Relaxed crystal structures

MoAlP (P4/nmm), relaxed in r2SCAN:
{"group": "P4/nmm", "origin": 2, "cell": {"a": 3.21, "c": 8.144}, "sites": [["Mo", "2c", 0.25, 0.25, 0.7223], ["Al", "2c", 0.25, 0.25, 0.0862], ["P", "2c", 0.25, 0.25, 0.4056]]}

MoAlP (I4mm), relaxed in r2SCAN:
{"group": "I4mm", "cell": {"a": 3.181, "c": 8.21}, "sites": [["Mo", "2a", 0, 0, 0], ["Al", "2a", 0, 0, 0.3162], ["P", "2a", 0, 0, 0.6384]]}

MnAlGe (I4mm), no spin, relaxed in r2SCAN:
{"group": "I4mm", "cell": {"a": 3.096, "c": 7.997}, "sites": [["Mn", "2a", 0, 0, 0], ["Al", "2a", 0, 0, 0.3345], ["Ge", "2a", 0, 0, 0.6519]]}

RuAlB (Cmcm), relaxed in r2SCAN:
{"group": "Cmcm", "cell": {"a": 2.881, "b": 13.525, "c": 3.391}, "sites": [["Ru", "4c", 0, 0.4054, 0.25], ["Al", "4c", 0, 0.1966, 0.25], ["B", "4c", 0, 0.0304, 0.25]]}

TcAlGe (P4/mmm), relaxed in r2SCAN:
{"group": "P4/mmm", "cell": {"a": 3.225, "c": 8.167}, "sites": [["Tc", "1a", 0, 0, 0], ["Tc", "1d", 0.5, 0.5, 0.5], ["Al", "2h", 0.5, 0.5, 0.1569], ["Ge", "2g", 0, 0, 0.3311]]}
